Relaxed structures from a DFT study of the midpoint of the slip by 1/3[1-100] on (0001) in a random hcp Ru0.5Re0.5 alloy

They can include metastable forms and reference structures, such as a clean host or a free molecule. Learned potentials proposed many of the starting structures, and made any amorphous part.

The alloy (36 Re and 36 Ru atoms), relaxed in r2SCAN with the slip held at 50% of its length:
72
Lattice="8.2093 -4.7396 0 0 9.4793 0 -0.6841 -0.395 13.1107" pbc="T T T"
Re 4.789 2.802 1.131
Re 4.766 -1.962 1.246
Ru 0.68 0.384 1.231
Re 6.141 0.368 1.192
Ru 7.53 -1.965 1.319
Ru 3.44 0.38 1.319
Ru 2.042 2.779 1.323
Re 7.521 2.794 1.317
Re 0.714 5.086 1.266
Ru 3.419 5.146 1.254
Re 6.175 5.176 1.282
Ru 2.041 7.491 1.278
Ru 7.534 -3.563 3.413
Re 3.442 -1.197 3.401
Ru 6.159 -1.181 3.402
Ru 2.039 1.18 3.41
Re 4.801 1.192 3.382
Re 7.52 1.194 3.391
Ru 0.67 3.561 3.426
Re 3.396 3.555 3.384
Re 6.153 3.579 3.429
Re 2.058 5.926 3.389
Ru 4.778 5.906 3.394
Ru 0.698 8.307 3.419
Ru 4.793 -1.988 5.564
Re 7.5 -1.988 5.579
Ru 0.683 0.397 5.567
Re 3.428 0.398 5.571
Ru 6.145 0.377 5.57
Re 2.075 2.759 5.583
Ru 4.771 2.752 5.595
Re 7.533 2.765 5.576
Ru 3.423 5.13 5.576
Re 0.702 5.155 5.608
Ru 6.148 5.158 5.573
Re 2.041 7.493 5.596
Ru 2.05 1.186 7.749
Re 4.785 1.186 7.733
Ru 0.679 3.559 7.735
Ru 3.419 3.563 7.748
Re 6.158 3.579 7.714
Ru 7.516 -3.576 7.767
Re 3.43 -1.17 7.761
Re 6.16 -1.195 7.752
Re 7.543 1.183 7.753
Ru 2.057 5.924 7.759
Ru 4.786 5.916 7.76
Re 0.705 8.318 7.762
Ru 4.794 -1.988 9.916
Re 7.514 -1.981 9.922
Ru 3.399 0.404 9.913
Ru 6.191 0.385 9.924
Re 2.052 2.746 9.888
Re 4.785 2.755 9.935
Ru 7.529 2.772 9.934
Re 0.694 5.137 9.949
Ru 3.434 5.144 9.913
Re 6.136 5.133 9.93
Ru 2.044 7.513 9.921
Re 0.686 0.392 9.966
Ru 3.41 -1.198 12.04
Re 6.161 -1.231 12.038
Re 4.779 1.16 12.002
Ru 0.685 3.543 12.048
Re 3.375 3.589 11.998
Ru 2.046 5.929 12.036
Ru 0.696 8.288 12.041
Re 7.534 -3.564 12.109
Re 7.546 1.194 12.14
Ru 6.113 3.544 12.094
Ru 4.793 5.926 12.073
Re 2.102 1.219 12.169

The alloy (36 Re and 36 Ru atoms), relaxed in r2SCAN with the slip held at 50% of its length:
72
Lattice="8.2093 -4.7396 0 0 9.4793 0 0 -0.7899 13.1092" pbc="T T T"
Re 1.424 5.511 1.046
Re 6.852 -3.96 1.15
Ru 2.705 -1.617 1.089
Re 5.474 -1.556 1.109
Ru 4.078 0.738 1.138
Ru 1.389 0.774 1.089
Re 6.814 0.841 1.137
Ru 0.002 3.172 1.119
Ru 2.723 3.182 1.123
Re 5.429 3.186 1.135
Ru 4.12 5.572 1.059
Re 0.039 7.897 1.174
Re 4.105 -1.59 3.394
Ru 6.855 -1.558 3.42
Ru 0.023 0.784 3.423
Ru 2.707 0.803 3.446
Re 5.451 0.788 3.407
Re 4.055 3.161 3.436
Re 6.848 3.163 3.442
Re 0.022 5.53 3.38
Re 2.766 5.514 3.384
Ru 5.458 5.503 3.436
Ru 1.356 3.156 3.471
Ru 1.396 7.944 3.461
Ru 5.475 -2.385 5.55
Re 8.19 -2.386 5.546
Ru 6.839 -0.016 5.542
Re 0.002 7.104 5.529
Ru 1.371 0.004 5.578
Re 4.114 0 5.559
Re 2.756 2.358 5.576
Ru 5.466 2.351 5.577
Ru 4.102 4.744 5.558
Re 1.385 4.766 5.57
Ru 6.83 4.759 5.571
Re 2.713 7.107 5.558
Ru 8.2 -3.969 7.738
Re 4.113 -1.572 7.735
Ru 2.733 0.787 7.748
Ru 1.358 3.17 7.722
Ru 4.108 3.17 7.749
Re 6.84 3.183 7.709
Ru 2.742 5.532 7.739
Ru 5.472 5.519 7.738
Re 6.842 -1.587 7.752
Re 5.471 0.798 7.756
Re 0.017 5.522 7.754
Re 1.393 7.92 7.772
Ru 5.474 -2.379 9.933
Re 8.196 -2.372 9.863
Re 1.377 -0.016 9.936
Ru 4.1 0.002 9.894
Ru 6.848 -0.013 9.912
Re 2.747 2.354 9.871
Re 5.463 2.367 9.929
Re 1.377 4.749 9.911
Ru 4.116 4.74 9.912
Re 6.823 4.746 9.915
Ru 0.006 7.119 9.898
Ru 2.731 7.115 9.907
Re 8.198 -3.95 12.146
Ru 4.104 -1.587 12.075
Re 6.834 -1.607 12.075
Re 2.758 0.807 12.122
Re 5.447 0.782 12.096
Ru 1.351 3.153 12.066
Re 4.091 3.153 12.104
Ru 6.847 3.155 12.093
Re 0.011 5.534 12.08
Ru 2.733 5.536 12.062
Ru 5.502 5.526 12.074
Ru 1.363 7.897 12.079

The alloy (36 Re and 36 Ru atoms), relaxed in r2SCAN with the slip held at 50% of its length:
72
Lattice="8.2093 -4.7396 0 0 9.4793 0 0.6841 -0.395 13.1104" pbc="T T T"
Re 5.471 -1.553 1.118
Ru 1.364 0.782 1.108
Ru 4.105 0.791 1.143
Ru 2.74 3.158 1.136
Re 5.465 3.165 1.111
Re 1.394 5.522 1.119
Ru 4.109 5.528 1.135
Ru 2.725 7.892 1.123
Ru 8.203 -1.559 1.155
Re 6.838 0.789 1.17
Re 8.215 3.178 1.172
Re 6.839 5.526 1.157
Ru 8.221 -3.171 3.235
Ru 5.44 -3.132 3.249
Re 4.117 -0.793 3.238
Ru 2.73 1.557 3.242
Re 2.733 6.325 3.247
Ru 1.408 -0.764 3.256
Ru 6.812 -0.827 3.261
Re 5.471 1.586 3.297
Re 8.174 1.585 3.303
Ru 1.395 3.925 3.293
Re 4.102 3.961 3.268
Re 6.855 3.988 3.384
Re 0.731 7.513 5.513
Ru 7.515 -4.321 5.625
Ru 6.177 -1.996 5.609
Ru 2.042 0.417 5.61
Re 4.78 0.395 5.58
Ru 7.514 0.356 5.58
Re 0.648 2.739 5.574
Re 3.431 2.753 5.571
Ru 6.116 2.767 5.629
Ru 4.804 5.145 5.579
Re 2.057 5.155 5.583
Re 3.426 7.483 5.586
Re 2.07 -1.17 7.707
Re 4.789 -1.171 7.733
Re 7.535 -1.188 7.743
Ru 0.68 1.172 7.749
Ru 3.409 1.191 7.725
Re 6.156 1.191 7.713
Ru 2.044 3.568 7.695
Ru 4.784 3.55 7.735
Re 7.532 3.563 7.696
Re 0.708 5.92 7.712
Ru 3.423 5.929 7.723
Ru 6.157 5.918 7.734
Ru 6.154 -1.988 9.911
Re 2.064 0.371 9.934
Ru 4.78 0.4 9.89
Ru 7.546 0.393 9.914
Re 3.43 2.746 9.872
Re 0.677 2.764 9.864
Re 6.14 2.762 9.931
Re 2.067 5.144 9.926
Ru 4.796 5.135 9.876
Re 7.501 5.145 9.91
Ru 0.693 7.511 9.894
Ru 3.41 7.507 9.891
Re 7.517 -1.213 12.028
Re 6.144 1.174 12.049
Ru 4.777 -1.187 12.07
Re 0.672 1.194 12.115
Re 3.429 1.19 12.088
Re 4.773 3.545 12.081
Ru 2.044 3.556 12.079
Ru 7.544 3.556 12.062
Re 0.7 5.936 12.057
Ru 3.431 5.923 12.071
Ru 6.157 5.921 12.059
Ru 2.052 8.281 12.057

The alloy (36 Re and 36 Ru atoms), relaxed in r2SCAN with the slip held at 50% of its length:
72
Lattice="8.2093 -4.7396 0 0 9.4793 0 -0.6841 0.395 13.111" pbc="T T T"
Re 6.844 -3.935 1.105
Re 5.461 -1.577 1.117
Ru 1.384 0.781 1.099
Ru 4.105 0.787 1.144
Re 6.835 0.783 1.108
Ru -0.006 3.166 1.146
Ru 2.735 3.158 1.129
Re 5.451 3.166 1.064
Re 1.398 5.53 1.081
Ru 4.104 5.534 1.134
Re 0.014 7.925 1.137
Ru 2.724 7.9 1.126
Ru 1.375 -0.786 3.306
Re 4.115 -0.8 3.309
Ru 6.839 -0.793 3.283
Ru 0.006 1.58 3.261
Ru 2.734 1.597 3.29
Re 5.48 1.573 3.311
Re 4.073 3.944 3.287
Ru 1.363 3.956 3.319
Re 6.846 3.96 3.32
Re -0.001 6.322 3.311
Re 2.743 6.331 3.304
Ru 5.468 6.314 3.29
Ru 6.841 -3.943 5.384
Ru 5.479 -1.604 5.419
Ru 1.348 0.813 5.39
Re 4.098 0.808 5.446
Ru 6.833 0.752 5.439
Re -0.002 3.121 5.428
Ru 5.442 3.16 5.396
Ru 4.13 5.531 5.421
Re 0.013 7.894 5.444
Re 2.719 3.165 5.479
Re 1.397 5.563 5.459
Re 2.736 7.887 5.484
Re 0.72 -0.378 7.724
Ru 2.09 1.954 7.741
Re 4.816 1.981 7.74
Ru 0.643 4.371 7.713
Re 6.147 4.392 7.658
Ru 7.519 -2.78 7.756
Re 3.406 -0.397 7.769
Re 6.128 -0.407 7.759
Re 7.554 1.968 7.757
Ru 3.455 4.357 7.76
Ru 2.056 6.705 7.811
Ru 4.754 6.707 7.77
Re 7.514 -1.177 9.848
Re 2.053 3.527 9.836
Ru 4.794 -1.185 9.904
Re 0.69 1.166 9.875
Ru 3.415 1.193 9.884
Ru 6.175 1.183 9.883
Re 4.787 3.555 9.886
Ru 7.535 3.564 9.861
Re 0.688 5.923 9.91
Ru 3.428 5.917 9.897
Re 6.135 5.932 9.867
Ru 2.042 8.295 9.907
Ru 4.792 -2.766 12.044
Re 6.147 -0.435 12.049
Ru 0.684 9.082 12.039
Re 7.524 -2.758 12.109
Ru 3.411 -0.397 12.05
Re 2.066 1.981 12.081
Re 4.772 1.962 12.061
Re 7.54 1.993 12.08
Ru 0.675 4.344 12.062
Re 3.394 4.328 12.07
Ru 6.173 4.348 12.05
Ru 2.06 6.717 12.067

The alloy (36 Re and 36 Ru atoms), relaxed in r2SCAN with the slip held at 50% of its length:
72
Lattice="8.2093 -4.7396 0 0 9.4793 0 0 0.7899 13.1073" pbc="T T T"
Re 5.467 -1.567 1.096
Ru 8.204 -1.577 1.143
Ru 1.371 0.788 1.082
Ru 4.103 0.782 1.139
Re 6.827 0.78 1.129
Ru 2.732 3.156 1.118
Re 5.463 3.166 1.075
Re 1.395 5.516 1.088
Ru 4.106 5.534 1.099
Re 6.856 5.546 1.108
Re 0.01 7.929 1.145
Ru 2.724 7.904 1.106
Re 4.076 3.958 3.249
Re 4.119 -0.797 3.278
Ru 6.835 -0.796 3.281
Ru 0.007 1.571 3.268
Ru 2.726 1.576 3.262
Re 5.479 1.575 3.272
Re 8.207 1.589 3.256
Ru 1.369 3.946 3.304
Re 6.844 3.975 3.32
Re 2.745 6.321 3.273
Ru 5.464 6.308 3.302
Ru 1.378 8.712 3.289
Re 2.765 3.136 5.436
Ru 5.47 3.143 5.44
Ru 4.106 5.529 5.443
Ru 6.844 5.556 5.437
Ru 5.468 -1.597 5.45
Re 8.186 -1.594 5.456
Ru 1.37 0.801 5.452
Re 4.109 0.785 5.478
Ru 6.832 0.792 5.469
Re 1.375 5.554 5.456
Re 0.01 7.89 5.48
Re 2.707 7.89 5.486
Re 6.835 3.947 7.548
Ru 1.38 3.96 7.507
Ru 4.087 3.97 7.528
Ru 8.208 -3.153 7.617
Re 4.112 -0.767 7.598
Re 6.827 -0.777 7.589
Ru 2.729 1.579 7.6
Re 5.46 1.605 7.639
Ru 2.761 6.308 7.586
Ru 5.46 6.291 7.613
Re 1.401 8.722 7.625
Re 0.028 6.268 7.697
Re 2.747 3.926 9.824
Re 0.009 3.95 9.801
Re 6.792 -3.136 9.898
Ru 2.729 -0.808 9.929
Ru 5.458 -0.81 9.943
Re 1.392 1.59 9.911
Ru 4.104 1.561 9.914
Re 5.465 3.968 9.866
Re 1.413 6.316 9.949
Ru 0.01 8.677 9.884
Ru 6.822 1.577 9.963
Ru 4.108 6.34 9.959
Ru 5.497 -2.368 12.044
Ru 1.367 -0.006 12.034
Re 6.843 -0.037 12.016
Re 2.745 2.377 12.039
Re 5.444 2.368 12.03
Ru 1.357 4.733 12.041
Re 4.087 4.726 12.025
Ru 6.848 4.739 12.03
Re 0.006 7.131 12.039
Ru 4.1 -0.008 12.07
Re 0.002 2.367 12.053
Ru 2.734 7.116 12.072

The alloy (36 Re and 36 Ru atoms), relaxed in r2SCAN with the slip held at 50% of its length:
72
Lattice="8.2093 -4.7396 0 0 9.4793 0 0.6841 0.395 13.1134" pbc="T T T"
Re 5.457 3.153 1.03
Re 1.393 5.528 1.048
Re 5.463 -1.574 1.097
Ru 8.198 -1.566 1.109
Ru 1.378 0.801 1.098
Ru 4.097 0.782 1.113
Re 6.836 0.79 1.071
Ru 2.732 3.162 1.101
Re 8.213 3.186 1.075
Ru 4.119 5.53 1.076
Re 6.853 5.531 1.095
Ru 2.727 7.895 1.121
Ru 8.211 -3.168 3.235
Re 2.743 6.314 3.244
Re 4.127 -0.795 3.277
Ru 6.837 -0.796 3.275
Ru 2.737 1.588 3.251
Re 5.473 1.58 3.293
Re 8.206 1.586 3.276
Ru 1.37 3.94 3.286
Re 4.073 3.953 3.258
Re 6.838 3.976 3.321
Ru 5.469 6.311 3.278
Ru 1.376 8.709 3.277
Ru 5.48 -1.594 5.442
Re 8.192 -1.595 5.429
Ru 1.372 0.798 5.443
Re 4.101 0.796 5.427
Ru 6.828 0.772 5.429
Re 8.215 3.163 5.402
Re 1.386 5.541 5.431
Ru 4.109 5.523 5.447
Ru 6.837 5.56 5.444
Re 2.719 7.888 5.441
Re 2.759 3.148 5.453
Ru 5.453 3.147 5.451
Ru 8.215 -3.166 7.61
Re 4.103 -0.778 7.63
Re 6.842 -0.794 7.643
Ru 2.735 1.576 7.63
Re 5.473 1.586 7.649
Re 8.225 1.566 7.606
Ru 4.104 3.95 7.607
Ru 1.362 3.957 7.625
Re 6.841 3.972 7.575
Ru 2.743 6.32 7.59
Ru 5.464 6.301 7.63
Re 1.391 8.723 7.645
Re 2.75 3.127 9.728
Ru 8.208 3.166 9.671
Ru 4.096 5.536 9.743
Re 1.384 5.55 9.745
Ru 2.705 7.884 9.737
Ru 5.466 -1.572 9.751
Re 8.198 -1.581 9.755
Re 1.364 0.749 9.841
Ru 4.114 0.775 9.753
Ru 6.9 0.8 9.758
Re 5.479 3.174 9.817
Re 6.803 5.543 9.753
Re 3.444 1.997 12.038
Ru 7.52 4.339 12.018
Re 0.72 6.752 12.019
Ru 6.194 -2.746 12.057
Ru 2.083 -0.408 12.099
Ru 4.782 -0.441 12.102
Re 7.501 -0.417 12.082
Re 6.114 1.93 12.064
Re 0.702 1.974 12.117
Ru 2.007 4.328 12.051
Re 4.751 4.362 12.081
Ru 3.424 6.728 12.085
